Relaxed point defects in AgCuCdSiTeSe3 (P1)

Each is one defect in a periodic cell, named by the atoms that it adds and removes. Nearby atoms may have rearranged, and its site needn't be the most stable one. Unless it was free, the lattice is the bulk crystal's, which may come from another functional.

One Cu vacancy (Ag8Cd8Cu7Se24Si8Te8), relaxed in r2SCAN+rVV10:
63
Lattice="-0.0686 11.8966 0.1235 -5.8596 -0.0832 -11.368 -23.449 -6.0463 -22.7755" pbc="T T T"
Si -26.435 -0.129 -31.221
Si -26.536 5.823 -31.127
Se -24.977 -4.941 -29.885
Se -24.994 1.019 -29.823
Ag -26.223 -3.055 -28.574
Ag -26.222 2.875 -28.462
Te -22.21 1.396 -27.02
Te -22.288 7.365 -26.983
Se -24.739 -1.658 -26.93
Se -24.736 4.282 -26.851
Si -23.52 -3.026 -25.538
Si -23.526 2.899 -25.468
Cd -20.561 -0.261 -25.422
Cd -20.506 5.892 -25.357
Se -22.046 -2.055 -24.109
Se -22.101 4.072 -24.083
Se -19.07 7.693 -23.993
Ag -23.235 -0.098 -22.879
Ag -23.237 -5.924 -22.787
Cu -20.594 2.733 -22.757
Te -19.513 -1.618 -21.477
Se -21.627 -4.552 -21.293
Te -19.331 4.43 -21.325
Se -21.81 1.356 -21.208
Cd -17.651 -3.058 -19.957
Si -14.726 -0.077 -19.846
Cd -17.586 2.833 -19.823
Si -14.761 5.875 -19.787
Se -16.076 -1.372 -18.499
Se -13.278 1.087 -18.477
Se -16.081 4.581 -18.406
Se -13.328 7.023 -18.383
Cu -17.632 -0.204 -17.086
Ag -14.501 2.94 -17.075
Cu -17.679 5.744 -17.039
Cu -11.82 5.706 -17.027
Ag -14.562 8.904 -17.014
Te -10.515 1.499 -15.712
Te -10.516 7.413 -15.644
Se -12.964 -1.607 -15.546
Se -13.037 4.366 -15.447
Cd -8.784 -0.107 -14.174
Si -11.83 2.94 -14.104
Cd -8.811 5.825 -14.074
Si -11.834 8.868 -14.053
Se -10.311 -1.846 -12.813
Se -13.132 1.625 -12.727
Se -10.385 4.093 -12.714
Ag -11.692 6.004 -11.464
Cu -8.841 2.787 -11.389
Ag -11.662 -0.129 -11.323
Cu -8.892 8.727 -11.327
Te -7.562 4.493 -9.985
Se -10.07 1.374 -9.88
Te -7.606 10.435 -9.922
Se -10.12 7.339 -9.798
Cd -5.786 2.845 -8.508
Cd -5.891 8.833 -8.371
Se -4.361 4.669 -7.059
Se -4.388 10.574 -6.951
Cu -5.926 -0.142 -5.736
Se -1.409 1.702 -1.406
Se -1.41 7.656 -1.315
